Relaxed structures from a DFT study of the etch step (*C)3SiH + HCl(g) → (*C)3SiCl + H2(g) (HCl replacing H) on 4H-SiC(0001), with one H on each top Si atom

They can include metastable forms, forms that only their symmetry keeps from distorting, and reference structures, such as a clean host or a free molecule. Many lattices were held, and may come from another functional. Learned potentials proposed many of the starting structures, and made any amorphous part.

A slab (48 C, 1 Cl, 25 H and 48 Si atoms), relaxed in r2SCAN+rVV10 with the first 36 atoms held:
122
Lattice="10.6518 0 0 -5.3259 9.2248 0 0 0 27.5" pbc="T T F"
H 0 0 6
H 5.326 0 6
H 2.663 1.537 6
H 7.989 1.537 6
H 0 3.075 6
H 5.326 3.075 6
H -2.663 4.612 6
H 2.663 4.612 6
H 0 6.15 6
H 5.326 6.15 6
H -2.663 7.687 6
H 2.663 7.687 6
C 0 0 7.098
C 5.326 0 7.098
C 2.663 1.537 7.098
C 7.989 1.537 7.098
C 0 3.075 7.098
C 5.326 3.075 7.098
C -2.663 4.612 7.098
C 2.663 4.612 7.098
C 0 6.15 7.098
C 5.326 6.15 7.098
C -2.663 7.687 7.098
C 2.663 7.687 7.098
Si 3.551 0 7.729
Si 8.877 0 7.729
Si 0.888 1.537 7.729
Si 6.214 1.537 7.729
Si -1.775 3.075 7.729
Si 3.551 3.075 7.729
Si 0.888 4.612 7.729
Si 6.213 4.612 7.729
Si -1.775 6.15 7.729
Si 3.551 6.15 7.729
Si -4.438 7.687 7.729
Si 0.888 7.687 7.729
C 3.551 0 9.615
C 8.877 0 9.615
C 0.888 1.537 9.615
C 6.214 1.538 9.615
C -1.775 3.075 9.615
C 3.55 3.075 9.615
C 0.888 4.612 9.615
C 6.213 4.612 9.615
C -1.775 6.15 9.615
C 3.551 6.15 9.615
C -4.438 7.687 9.615
C 0.888 7.687 9.615
Si 0 0 10.244
Si 5.326 0 10.244
Si 2.663 1.537 10.244
Si 7.989 1.537 10.243
Si 0 3.075 10.243
Si 5.326 3.075 10.243
Si -2.663 4.612 10.243
Si 2.663 4.612 10.244
Si 5.326 6.15 10.244
Si 0 6.15 10.243
Si -2.663 7.687 10.243
Si 2.663 7.687 10.244
C 0 0 12.126
C 5.326 0 12.126
C 2.663 1.538 12.126
C 7.989 1.537 12.125
C 0 3.075 12.125
C 5.325 3.075 12.125
C -2.663 4.612 12.125
C 2.663 4.612 12.126
C 0 6.15 12.125
C 5.326 6.15 12.126
C -2.663 7.688 12.126
C 2.663 7.687 12.126
Si 1.775 0 12.761
Si 7.101 0 12.76
Si -0.887 1.537 12.76
Si 4.438 1.537 12.761
Si 1.775 3.075 12.761
Si 7.101 3.074 12.757
Si -0.886 4.613 12.757
Si 4.438 4.613 12.761
Si 1.775 6.15 12.761
Si -3.551 6.151 12.758
Si -0.887 7.688 12.76
Si 4.438 7.687 12.761
C 7.101 3.074 14.649
C -0.887 4.613 14.649
C 1.775 0 14.651
C 7.101 0 14.651
C -0.887 1.538 14.651
C 4.438 1.538 14.652
C 1.775 3.075 14.653
C 4.438 4.613 14.652
C 1.775 6.15 14.653
C -3.551 6.151 14.651
C -0.887 7.688 14.651
C 4.439 7.687 14.653
Si -2.663 4.612 15.248
Si 0 0 15.271
Si 5.327 0 15.271
Si 2.663 1.537 15.271
Si 7.99 1.536 15.268
Si 0 3.074 15.27
Si 5.325 3.076 15.269
Si 2.662 4.612 15.272
Si 5.325 6.15 15.271
Si -0.001 6.151 15.27
Si -2.662 7.689 15.269
Si 2.663 7.687 15.271
H 7.992 4.599 16.745
H -0.001 0.004 16.761
H 5.328 0.001 16.76
H 2.663 1.536 16.76
H 7.989 1.537 16.757
H -0.005 3.079 16.76
H 5.331 3.077 16.759
H 2.663 4.612 16.761
H -0.008 6.148 16.761
H 5.332 6.148 16.761
H -2.661 7.688 16.758
H 2.662 7.688 16.761
H -2.854 5.504 18.353
Cl -2.963 5.99 19.536

A slab (48 C, 1 Cl, 25 H and 48 Si atoms), relaxed in r2SCAN+rVV10 with the first 36 atoms held:
122
Lattice="10.6518 0 0 -5.3259 9.2248 0 0 0 27.5" pbc="T T F"
H 0 0 6
H 5.326 0 6
H 2.663 1.537 6
H 7.989 1.537 6
H 0 3.075 6
H 5.326 3.075 6
H -2.663 4.612 6
H 2.663 4.612 6
H 0 6.15 6
H 5.326 6.15 6
H -2.663 7.687 6
H 2.663 7.687 6
C 0 0 7.098
C 5.326 0 7.098
C 2.663 1.537 7.098
C 7.989 1.537 7.098
C 0 3.075 7.098
C 5.326 3.075 7.098
C -2.663 4.612 7.098
C 2.663 4.612 7.098
C 0 6.15 7.098
C 5.326 6.15 7.098
C -2.663 7.687 7.098
C 2.663 7.687 7.098
Si 3.551 0 7.729
Si 8.877 0 7.729
Si 0.888 1.537 7.729
Si 6.214 1.537 7.729
Si -1.775 3.075 7.729
Si 3.551 3.075 7.729
Si 0.888 4.612 7.729
Si 6.213 4.612 7.729
Si -1.775 6.15 7.729
Si 3.551 6.15 7.729
Si -4.438 7.687 7.729
Si 0.888 7.687 7.729
C 3.55 0 9.615
C 8.876 0 9.615
C 0.887 1.538 9.615
C 6.213 1.537 9.615
C -1.776 3.075 9.616
C 3.551 3.075 9.615
C 0.888 4.612 9.615
C 6.214 4.612 9.616
C -1.776 6.15 9.616
C 3.551 6.15 9.615
C -4.438 7.688 9.615
C 0.887 7.687 9.615
Si 0 0.001 10.243
Si 5.325 -0.001 10.243
Si 2.663 1.538 10.242
Si 7.988 1.538 10.244
Si 0 3.075 10.244
Si 5.326 3.075 10.244
Si -2.663 4.612 10.245
Si 2.664 4.612 10.243
Si 0 6.15 10.244
Si 5.326 6.15 10.244
Si -2.663 7.687 10.244
Si 2.663 7.687 10.242
C -0.001 0.002 12.124
C 2.663 1.538 12.123
C 7.988 1.538 12.127
C 0 3.076 12.127
C 5.326 3.075 12.127
C -2.663 4.612 12.131
C 2.664 4.612 12.124
C 0 6.149 12.127
C 5.326 6.15 12.127
C -2.664 7.687 12.127
C 2.663 7.687 12.123
C -0.001 9.223 12.124
Si 1.774 0.001 12.758
Si -0.888 1.538 12.762
Si 4.438 1.536 12.758
Si 1.777 3.075 12.758
Si 7.1 3.073 12.763
Si -0.886 4.612 12.763
Si 4.438 4.613 12.762
Si 1.777 6.15 12.758
Si -3.552 6.152 12.763
Si -0.888 7.687 12.762
Si 4.437 7.689 12.758
Si 1.774 9.224 12.758
C 1.774 0.001 14.647
C 4.438 1.536 14.646
C 1.777 3.076 14.647
C 1.777 6.15 14.646
C 4.438 7.689 14.647
C 1.774 9.224 14.647
C -0.888 1.538 14.653
C 7.101 3.075 14.662
C -0.888 4.612 14.662
C 4.439 4.613 14.653
C -3.551 6.15 14.662
C -0.888 7.687 14.654
Si -2.663 4.612 15.245
Si 0 0 15.268
Si 5.326 0.001 15.269
Si 2.663 1.538 15.265
Si 7.99 1.53 15.275
Si 0.006 3.07 15.275
Si 5.318 3.072 15.275
Si 2.662 4.613 15.269
Si 0.006 6.155 15.275
Si 5.318 6.153 15.275
Si -2.662 7.695 15.275
Si 2.663 7.687 15.265
H 5.328 0.005 16.758
H 2.664 1.538 16.755
H 7.984 1.503 16.761
H 0.033 3.061 16.761
H 5.297 3.053 16.761
H 2.658 4.613 16.758
H 0.033 6.163 16.762
H 5.298 6.172 16.761
H -2.668 7.723 16.761
H 2.663 7.687 16.755
H -5.324 9.221 16.758
Cl -2.663 4.611 17.317
H 9.627 1.738 19.206
H 9.284 2.288 19.572

A slab (48 C, 1 Cl, 25 H and 48 Si atoms), relaxed in r2SCAN+rVV10 with the first 36 atoms held:
122
Lattice="10.6518 0 0 -5.3259 9.2248 0 0 0 27.5" pbc="T T F"
H 0 0 6
H 5.326 0 6
H 2.663 1.537 6
H 7.989 1.537 6
H 0 3.075 6
H 5.326 3.075 6
H -2.663 4.612 6
H 2.663 4.612 6
H 0 6.15 6
H 5.326 6.15 6
H -2.663 7.687 6
H 2.663 7.687 6
C 0 0 7.098
C 5.326 0 7.098
C 2.663 1.537 7.098
C 7.989 1.537 7.098
C 0 3.075 7.098
C 5.326 3.075 7.098
C -2.663 4.612 7.098
C 2.663 4.612 7.098
C 0 6.15 7.098
C 5.326 6.15 7.098
C -2.663 7.687 7.098
C 2.663 7.687 7.098
Si 3.551 0 7.729
Si 8.877 0 7.729
Si 0.888 1.537 7.729
Si 6.214 1.537 7.729
Si -1.775 3.075 7.729
Si 3.551 3.075 7.729
Si 0.888 4.612 7.729
Si 6.213 4.612 7.729
Si -1.775 6.15 7.729
Si 3.551 6.15 7.729
Si -4.438 7.687 7.729
Si 0.888 7.687 7.729
C 3.551 0 9.615
C 8.877 0 9.615
C 0.888 1.538 9.615
C 6.214 1.537 9.615
C -1.775 3.075 9.615
C 3.551 3.075 9.615
C 0.887 4.612 9.615
C 6.214 4.612 9.615
C -1.775 6.15 9.615
C 3.551 6.15 9.615
C -4.438 7.687 9.615
C 0.888 7.687 9.615
Si 0 0 10.244
Si 5.326 0 10.244
Si 2.663 1.537 10.243
Si 7.989 1.537 10.243
Si 0 3.075 10.243
Si 5.326 3.075 10.243
Si -2.663 4.613 10.243
Si 2.663 4.612 10.244
Si 5.326 6.15 10.243
Si 0 6.15 10.243
Si -2.663 7.688 10.243
Si 2.663 7.687 10.244
C 0 0 12.126
C 5.326 0 12.126
C 2.663 1.538 12.125
C 7.989 1.537 12.125
C 0 3.075 12.125
C 5.325 3.075 12.125
C -2.663 4.613 12.125
C 2.663 4.612 12.125
C 0 6.15 12.125
C 5.326 6.15 12.125
C -2.663 7.688 12.125
C 2.663 7.687 12.126
Si 1.775 0 12.761
Si 7.101 0 12.761
Si -0.888 1.537 12.76
Si 4.438 1.537 12.76
Si 1.775 3.075 12.76
Si 7.101 3.074 12.757
Si -0.887 4.612 12.757
Si 4.438 4.612 12.759
Si 1.776 6.15 12.761
Si -3.551 6.151 12.757
Si -0.888 7.688 12.76
Si 4.438 7.687 12.761
C 7.101 3.074 14.649
C -0.887 4.612 14.65
C 4.438 4.612 14.65
C -3.551 6.151 14.649
C 1.775 0 14.652
C 7.101 0 14.652
C -0.888 1.537 14.651
C 4.438 1.537 14.651
C 1.775 3.075 14.652
C 1.775 6.15 14.652
C -0.888 7.688 14.651
C 4.439 7.687 14.652
Si -2.663 4.613 15.25
Si 0 0 15.271
Si 5.326 0 15.271
Si 2.663 1.538 15.271
Si 7.989 1.538 15.269
Si 0 3.074 15.269
Si 5.324 3.075 15.267
Si 2.663 4.612 15.27
Si 5.325 6.148 15.269
Si 0 6.151 15.269
Si -2.663 7.688 15.269
Si 2.663 7.687 15.271
H -2.657 4.618 16.745
H 0 0 16.76
H 5.325 0 16.76
H 2.663 1.538 16.76
H 7.987 1.546 16.759
H -0.003 3.077 16.759
H 5.328 3.077 16.757
H 2.665 4.612 16.76
H -0.003 6.148 16.759
H 5.332 6.143 16.759
H -2.664 7.682 16.759
H 2.663 7.687 16.76
H 7.174 4.03 18.382
Cl 6.769 3.785 19.574

A slab (48 C, 1 Cl, 25 H and 48 Si atoms), relaxed in r2SCAN+rVV10 with the first 36 atoms held:
122
Lattice="10.6518 0 0 -5.3259 9.2248 0 0 0 27.5" pbc="T T F"
H 0 0 6
H 5.326 0 6
H 2.663 1.537 6
H 7.989 1.537 6
H 0 3.075 6
H 5.326 3.075 6
H -2.663 4.612 6
H 2.663 4.612 6
H 0 6.15 6
H 5.326 6.15 6
H -2.663 7.687 6
H 2.663 7.687 6
C 0 0 7.098
C 5.326 0 7.098
C 2.663 1.537 7.098
C 7.989 1.537 7.098
C 0 3.075 7.098
C 5.326 3.075 7.098
C -2.663 4.612 7.098
C 2.663 4.612 7.098
C 0 6.15 7.098
C 5.326 6.15 7.098
C -2.663 7.687 7.098
C 2.663 7.687 7.098
Si 3.551 0 7.729
Si 8.877 0 7.729
Si 0.888 1.537 7.729
Si 6.214 1.537 7.729
Si -1.775 3.075 7.729
Si 3.551 3.075 7.729
Si 0.888 4.612 7.729
Si 6.213 4.612 7.729
Si -1.775 6.15 7.729
Si 3.551 6.15 7.729
Si -4.438 7.687 7.729
Si 0.888 7.687 7.729
C 3.551 0 9.615
C 8.877 0 9.615
C 0.888 1.537 9.615
C 6.213 1.537 9.615
C -1.775 3.075 9.615
C 3.55 3.075 9.615
C 0.888 4.612 9.615
C 6.213 4.612 9.615
C -1.775 6.15 9.615
C 3.55 6.15 9.615
C -4.438 7.687 9.615
C 0.888 7.687 9.615
Si 0 0 10.244
Si 5.326 0 10.244
Si 2.663 1.537 10.244
Si 7.989 1.537 10.243
Si 0 3.075 10.243
Si 5.326 3.075 10.243
Si -2.663 4.612 10.243
Si 2.663 4.612 10.244
Si 0 6.15 10.243
Si 5.326 6.15 10.243
Si -2.663 7.688 10.243
Si 2.663 7.687 10.244
C 0 0 12.126
C 5.326 0 12.126
C 2.663 1.537 12.126
C 7.989 1.537 12.125
C 0 3.075 12.125
C 5.325 3.075 12.125
C -2.663 4.612 12.125
C 2.663 4.612 12.126
C 5.325 6.15 12.125
C 0 6.15 12.125
C -2.663 7.688 12.125
C 2.663 7.687 12.126
Si 1.775 0 12.761
Si 7.101 -0.001 12.76
Si -0.888 1.537 12.76
Si 4.438 1.537 12.761
Si 1.775 3.075 12.761
Si 7.101 3.074 12.758
Si -0.887 4.612 12.757
Si 4.438 4.612 12.761
Si 1.775 6.15 12.761
Si -3.551 6.151 12.758
Si -0.888 7.687 12.76
Si 4.438 7.688 12.761
C -0.887 4.612 14.649
C -3.552 6.151 14.65
C 1.775 0 14.652
C 7.101 -0.001 14.651
C -0.888 1.537 14.65
C 4.438 1.538 14.653
C 1.775 3.075 14.653
C 7.101 3.074 14.65
C 4.438 4.612 14.652
C 1.775 6.15 14.652
C -0.888 7.688 14.652
C 4.438 7.687 14.652
Si -2.663 4.613 15.249
Si 0 0 15.272
Si 5.326 0 15.272
Si 2.663 1.537 15.271
Si 7.99 1.536 15.269
Si -0.001 3.073 15.27
Si 5.325 3.075 15.27
Si 2.662 4.612 15.272
Si 5.324 6.15 15.27
Si 0 6.151 15.27
Si -2.662 7.688 15.27
Si 2.662 7.687 15.271
H -2.663 4.623 16.745
H -0.002 0.003 16.761
H 5.327 0 16.761
H 2.663 1.537 16.761
H 7.989 1.538 16.758
H -0.008 3.077 16.76
H 5.333 3.077 16.761
H 2.663 4.612 16.761
H -0.005 6.146 16.759
H 5.329 6.148 16.759
H -2.663 7.684 16.759
H 2.662 7.688 16.76
H 7.972 3.683 18.365
Cl 8.03 3.1 19.507

A slab (48 C, 1 Cl, 23 H and 48 Si atoms), relaxed in r2SCAN+rVV10 with the first 36 atoms held:
120
Lattice="10.6518 0 0 -5.3259 9.2248 0 0 0 27.5" pbc="T T F"
H 0 0 6
H 5.326 0 6
H 2.663 1.537 6
H 7.989 1.537 6
H 0 3.075 6
H 5.326 3.075 6
H -2.663 4.612 6
H 2.663 4.612 6
H 0 6.15 6
H 5.326 6.15 6
H -2.663 7.687 6
H 2.663 7.687 6
C 0 0 7.098
C 5.326 0 7.098
C 2.663 1.537 7.098
C 7.989 1.537 7.098
C 0 3.075 7.098
C 5.326 3.075 7.098
C -2.663 4.612 7.098
C 2.663 4.612 7.098
C 0 6.15 7.098
C 5.326 6.15 7.098
C -2.663 7.687 7.098
C 2.663 7.687 7.098
Si 3.551 0 7.729
Si 8.877 0 7.729
Si 0.888 1.537 7.729
Si 6.214 1.537 7.729
Si -1.775 3.075 7.729
Si 3.551 3.075 7.729
Si 0.888 4.612 7.729
Si 6.213 4.612 7.729
Si -1.775 6.15 7.729
Si 3.551 6.15 7.729
Si -4.438 7.687 7.729
Si 0.888 7.687 7.729
C 3.55 -0.001 9.614
C 8.876 0 9.615
C 0.887 1.538 9.615
C 6.213 1.537 9.615
C -1.775 3.075 9.616
C 3.551 3.075 9.615
C 0.888 4.612 9.615
C 6.214 4.612 9.616
C -1.775 6.15 9.616
C 3.551 6.15 9.614
C -4.438 7.688 9.615
C 0.887 7.687 9.614
Si -0.001 0.001 10.243
Si 5.326 -0.001 10.243
Si 2.663 1.537 10.242
Si 7.988 1.538 10.244
Si 0 3.075 10.244
Si 5.326 3.075 10.244
Si -2.663 4.612 10.245
Si 2.664 4.612 10.243
Si 0 6.149 10.244
Si 5.326 6.15 10.244
Si -2.663 7.687 10.244
Si 2.663 7.687 10.242
C -0.001 0.002 12.124
C 2.663 1.537 12.122
C 7.988 1.538 12.127
C 0 3.076 12.127
C 5.327 3.075 12.127
C -2.663 4.612 12.131
C 2.665 4.612 12.124
C 0 6.149 12.127
C 5.326 6.15 12.127
C -2.663 7.687 12.127
C 2.663 7.687 12.122
C -0.001 9.223 12.124
Si 1.774 0.001 12.758
Si -0.888 1.538 12.762
Si 4.438 1.536 12.758
Si 1.777 3.075 12.758
Si 7.1 3.073 12.763
Si -0.886 4.612 12.763
Si 4.439 4.612 12.762
Si 1.777 6.15 12.758
Si -3.551 6.152 12.762
Si -0.888 7.687 12.762
Si 4.438 7.689 12.758
Si 1.774 9.224 12.758
C 1.774 0.001 14.646
C 4.438 1.536 14.646
C 1.777 3.076 14.646
C 1.777 6.15 14.646
C 4.438 7.689 14.646
C 1.774 9.224 14.647
C -0.888 1.538 14.653
C 7.101 3.076 14.662
C -0.888 4.612 14.662
C 4.439 4.612 14.653
C -3.55 6.15 14.661
C -0.888 7.687 14.654
Si -2.663 4.613 15.245
Si 0 -0.001 15.267
Si 5.326 0.001 15.269
Si 2.663 1.538 15.265
Si 7.99 1.53 15.275
Si 0.006 3.07 15.275
Si 5.318 3.072 15.275
Si 2.662 4.612 15.269
Si 0.007 6.155 15.275
Si 5.318 6.153 15.274
Si -2.662 7.696 15.275
Si 2.663 7.688 15.266
H 5.329 0.006 16.758
H 2.662 1.537 16.755
H 7.984 1.502 16.761
H 0.033 3.061 16.761
H 5.298 3.053 16.761
H 2.657 4.612 16.758
H 0.033 6.163 16.761
H 5.298 6.172 16.76
H -2.668 7.723 16.761
H 2.663 7.688 16.755
H -5.323 9.219 16.757
Cl -2.663 4.613 17.317
